Relaxed structures: Fm-3m BaF2(110) on Cmcm Ta3N5(001)

3 cells of BaF2(110) on 4 of Ta3N5(001), with [1-1-2] along [100]; the film is strained by +2.8% and −4.0% in the plane and +0.6% along its normal. The learned potential PET-MAD placed the film on the substrate, for up to three pairs of terminations. DFT then relaxed up to 6 Å on each side of the interface, with the rest of the substrate held and the rest of the film rigid, and the same atoms of each slab alone.

The interface (27 Ba, 54 F, 100 N and 60 Ta atoms), relaxed in r2SCAN+rVV10:
241
Lattice="-7.7481 0 0 0 -10.2404 0 0 0 57.6" pbc="T T F"
N -5.814 -8.221 6.69
N -1.94 -8.221 6.69
N -3.877 -3.101 6.69
N -0.003 -3.101 6.69
Ta -3.877 -8.779 6.956
Ta -0.003 -8.779 6.956
Ta -5.814 -3.659 6.956
Ta -1.94 -3.659 6.956
N -5.813 -5.424 7.413
N -1.939 -5.424 7.413
N -3.876 -0.303 7.413
N -0.002 -0.303 7.413
Ta -5.812 -7 8.516
Ta -1.938 -7 8.516
Ta -3.875 -1.879 8.516
Ta -0.001 -1.879 8.516
N -3.875 -7.733 8.625
N -0.001 -7.733 8.625
N -5.812 -2.613 8.625
N -1.938 -2.613 8.625
N -5.809 -5.583 10.023
N -1.935 -5.583 10.023
N -7.746 -0.463 10.023
N -3.873 -0.463 10.023
N -5.812 -8.254 10.427
N -1.938 -8.254 10.427
N -3.875 -3.133 10.427
N -0.001 -3.133 10.427
Ta -7.745 -8.86 10.625
Ta -3.872 -8.86 10.625
Ta -5.809 -3.74 10.625
Ta -1.935 -3.74 10.625
Ta -5.811 -6.489 11.837
Ta -1.937 -6.489 11.837
Ta -3.874 -1.369 11.837
Ta 0 -1.369 11.837
N -3.874 -7.083 11.977
N 0 -7.083 11.977
N -5.811 -1.963 11.977
N -1.937 -1.963 11.977
N -3.874 -9.759 12.445
N 0 -9.759 12.445
N -5.811 -4.639 12.445
N -1.937 -4.639 12.445
Ta -3.874 -8.224 13.789
Ta 0 -8.224 13.789
N -5.811 -7.547 13.789
N -1.937 -7.547 13.789
Ta -5.811 -3.104 13.789
Ta -1.937 -3.104 13.789
N -3.874 -2.426 13.789
N 0 -2.426 13.789
N -3.874 -9.759 15.133
N 0 -9.759 15.133
N -5.811 -4.639 15.133
N -1.937 -4.639 15.133
N -3.874 -7.083 15.6
N 0 -7.083 15.6
N -5.811 -1.963 15.6
N -1.937 -1.963 15.6
Ta -5.811 -6.489 15.74
Ta -1.937 -6.489 15.74
Ta -3.874 -1.369 15.74
Ta 0 -1.369 15.74
Ta -3.874 -8.872 16.973
Ta 0 -8.872 16.973
Ta -5.811 -3.752 16.973
Ta -1.937 -3.752 16.973
N -5.811 -8.278 17.113
N -1.937 -8.278 17.113
N -3.874 -3.158 17.113
N 0 -3.158 17.113
N -5.811 -5.602 17.581
N -1.937 -5.602 17.581
N -3.874 -0.482 17.581
N 0 -0.482 17.581
N -3.874 -7.814 18.925
N 0 -7.814 18.925
Ta -5.811 -7.136 18.925
Ta -1.937 -7.136 18.925
N -5.811 -2.694 18.925
N -1.937 -2.694 18.925
Ta -3.874 -2.016 18.925
Ta 0 -2.016 18.925
N -5.811 -5.602 20.269
N -1.937 -5.602 20.269
N -3.874 -0.482 20.269
N 0 -0.482 20.269
N -5.811 -8.278 20.736
N -1.937 -8.278 20.736
N -3.874 -3.158 20.736
N 0 -3.158 20.736
Ta -3.874 -8.872 20.876
Ta 0 -8.872 20.876
Ta -5.811 -3.752 20.876
Ta -1.937 -3.752 20.876
Ta -5.811 -6.489 22.109
Ta -1.937 -6.489 22.109
Ta -3.874 -1.369 22.109
Ta 0 -1.369 22.109
N -3.874 -7.083 22.249
N 0 -7.083 22.249
N -5.811 -1.963 22.249
N -1.937 -1.963 22.249
N -3.874 -9.759 22.717
N 0 -9.759 22.717
N -5.811 -4.639 22.717
N -1.937 -4.639 22.717
Ta -3.874 -8.224 24.061
Ta 0 -8.224 24.061
N -5.811 -7.547 24.061
N -1.937 -7.547 24.061
Ta -5.811 -3.104 24.061
Ta -1.937 -3.104 24.061
N -3.874 -2.426 24.061
N 0 -2.426 24.061
N -3.874 -9.759 25.405
N 0 -9.759 25.405
N -5.811 -4.639 25.405
N -1.937 -4.639 25.405
N -3.874 -7.083 25.872
N 0 -7.083 25.872
N -5.811 -1.963 25.872
N -1.937 -1.963 25.872
Ta -5.811 -6.489 26.012
Ta -1.937 -6.489 26.012
Ta -3.874 -1.369 26.012
Ta 0 -1.369 26.012
Ta -3.865 -8.851 27.217
Ta -0.011 -8.86 27.221
Ta -5.814 -3.737 27.219
Ta -1.93 -3.734 27.226
N -5.814 -8.269 27.423
N -1.938 -8.264 27.402
N -0.002 -3.158 27.395
N -3.868 -3.141 27.404
N -5.788 -5.588 27.831
N -3.86 -0.459 27.833
N -0.018 -0.472 27.833
N -1.956 -5.596 27.854
N -3.848 -7.757 29.221
N -0.032 -7.806 29.216
N -5.815 -2.634 29.163
N -1.926 -2.632 29.209
Ta -5.819 -7.069 29.27
Ta -1.93 -7.011 29.301
Ta -7.747 -1.901 29.29
Ta -3.863 -1.923 29.253
N -5.938 -5.547 30.532
N -3.917 -0.428 30.543
N -1.799 -5.536 30.58
N -7.683 -0.422 30.556
Ta -5.818 -3.747 30.84
Ta -7.723 -8.873 30.922
Ta -3.907 -8.867 30.913
Ta -1.921 -3.732 30.936
N -5.812 -8.259 30.958
N -7.731 -3.205 31.03
N -3.881 -3.18 30.976
N -1.948 -8.347 31.159
Ba -7.578 -5.693 32.942
F -4.315 -9.203 33.033
F -5.785 -3.767 32.978
F -1.961 -3.682 32.984
F -7.418 -8.486 33.051
Ba -4.205 -1.664 33.132
F -1.861 -0.963 33.541
F -2.107 -6.35 33.692
Ba -2.009 -8.77 33.916
F -6.001 -6.191 35.202
F -5.84 -1.145 35.266
Ba -0.66 -2.081 35.419
Ba -5.906 -8.777 35.471
Ba -3.403 -5.241 35.453
F -0.734 -4.627 35.49
F -3.309 -2.668 35.49
F -0.562 -9.699 35.811
F -3.5 -7.874 35.801
Ba -7.218 -5.369 37.639
F -4.644 -9.609 37.673
F -7.167 -7.952 37.67
F -2.048 -6.142 37.672
F -4.665 -4.57 37.679
F -7.156 -2.745 37.674
Ba -4.609 -1.948 37.66
F -2.029 -1.186 37.664
Ba -2.034 -8.784 37.795
F -0.732 -9.587 39.883
Ba -5.909 -8.781 39.883
F -3.337 -7.974 39.883
F -5.897 -6.174 39.883
Ba -3.326 -5.368 39.883
F -0.754 -4.561 39.883
F -3.315 -2.76 39.883
Ba -0.744 -1.954 39.883
F -5.92 -1.147 39.883
F -4.606 -9.587 42.073
Ba -2.035 -8.781 42.073
F -7.211 -7.974 42.073
F -2.023 -6.174 42.073
Ba -7.2 -5.368 42.073
F -4.628 -4.561 42.073
F -7.189 -2.76 42.073
Ba -4.618 -1.954 42.073
F -2.046 -1.147 42.073
F -0.732 -9.587 44.263
Ba -5.909 -8.781 44.264
F -3.337 -7.974 44.263
F -5.897 -6.174 44.263
Ba -3.326 -5.368 44.264
F -0.754 -4.561 44.263
F -3.315 -2.76 44.263
Ba -0.744 -1.954 44.264
F -5.92 -1.147 44.263
Ba -2.036 -8.783 46.441
Ba -7.201 -5.369 46.441
Ba -4.619 -1.956 46.441
F -4.61 -9.578 46.474
F -7.202 -7.985 46.475
F -2.028 -6.164 46.474
F -4.619 -4.572 46.475
F -7.193 -2.751 46.474
F -2.037 -1.158 46.475
F -0.747 -9.582 48.646
F -3.319 -7.981 48.648
F -5.912 -6.168 48.646
F -0.737 -4.567 48.648
F -3.329 -2.755 48.646
F -5.902 -1.154 48.648
Ba -5.91 -8.783 48.731
Ba -3.327 -5.37 48.731
Ba -0.745 -1.956 48.731
Ba -2.034 -8.785 50.722
Ba -7.199 -5.371 50.722
Ba -4.616 -1.958 50.722
F -4.496 -9.63 50.809
F -7.314 -7.94 50.813
F -1.914 -6.216 50.809
F -4.731 -4.527 50.813
F -7.079 -2.803 50.809
F -2.148 -1.113 50.813

The strained slab of Fm-3m BaF2(110) alone (27 Ba and 54 F atoms), relaxed in r2SCAN+rVV10:
81
Lattice="-7.7481 0 0 0 -10.2404 0 0 0 30.72" pbc="T T F"
F -4.492 -9.633 6.623
F -7.307 -7.941 6.62
F -1.908 -6.22 6.625
F -4.727 -4.526 6.621
F -7.073 -2.806 6.624
F -2.142 -1.115 6.619
Ba -2.027 -8.787 6.712
Ba -7.193 -5.374 6.712
Ba -4.611 -1.959 6.711
Ba -5.906 -8.786 8.702
Ba -3.323 -5.372 8.701
Ba -0.74 -1.959 8.701
F -0.74 -9.586 8.789
F -3.313 -7.983 8.786
F -5.905 -6.171 8.788
F -0.731 -4.57 8.785
F -3.322 -2.758 8.788
F -5.897 -1.157 8.786
F -4.605 -9.578 10.961
Ba -2.031 -8.784 10.994
F -7.197 -7.987 10.96
F -2.023 -6.165 10.962
Ba -7.196 -5.371 10.993
F -4.615 -4.573 10.96
F -7.189 -2.751 10.961
Ba -4.613 -1.957 10.994
F -2.031 -1.159 10.961
F -0.726 -9.588 13.171
Ba -5.904 -8.782 13.171
F -3.331 -7.974 13.171
F -5.892 -6.174 13.171
Ba -3.321 -5.368 13.171
F -0.749 -4.561 13.171
F -3.309 -2.761 13.171
Ba -0.738 -1.955 13.171
F -5.914 -1.147 13.171
F -4.6 -9.588 15.361
Ba -2.03 -8.782 15.362
F -7.205 -7.974 15.361
F -2.018 -6.174 15.361
Ba -7.195 -5.368 15.362
F -4.623 -4.561 15.361
F -7.183 -2.761 15.361
Ba -4.612 -1.955 15.362
F -2.04 -1.147 15.361
F -0.726 -9.588 17.552
Ba -5.904 -8.782 17.552
F -3.331 -7.974 17.551
F -5.892 -6.174 17.552
Ba -3.321 -5.368 17.552
F -0.749 -4.561 17.551
F -3.309 -2.761 17.552
Ba -0.738 -1.955 17.552
F -5.914 -1.147 17.551
Ba -2.03 -8.783 19.729
Ba -7.196 -5.369 19.729
Ba -4.613 -1.956 19.729
F -4.605 -9.578 19.762
F -7.196 -7.985 19.763
F -2.022 -6.165 19.762
F -4.614 -4.572 19.763
F -7.187 -2.751 19.762
F -2.031 -1.158 19.763
F -0.741 -9.582 21.934
F -3.314 -7.981 21.937
F -5.907 -6.168 21.934
F -0.731 -4.567 21.937
F -3.324 -2.755 21.934
F -5.896 -1.154 21.937
Ba -5.904 -8.784 22.019
Ba -3.322 -5.37 22.019
Ba -0.739 -1.957 22.019
Ba -2.028 -8.785 24.01
Ba -7.193 -5.372 24.01
Ba -4.611 -1.958 24.01
F -4.491 -9.63 24.097
F -7.308 -7.941 24.101
F -1.908 -6.216 24.097
F -4.725 -4.527 24.101
F -7.073 -2.803 24.097
F -2.143 -1.114 24.101
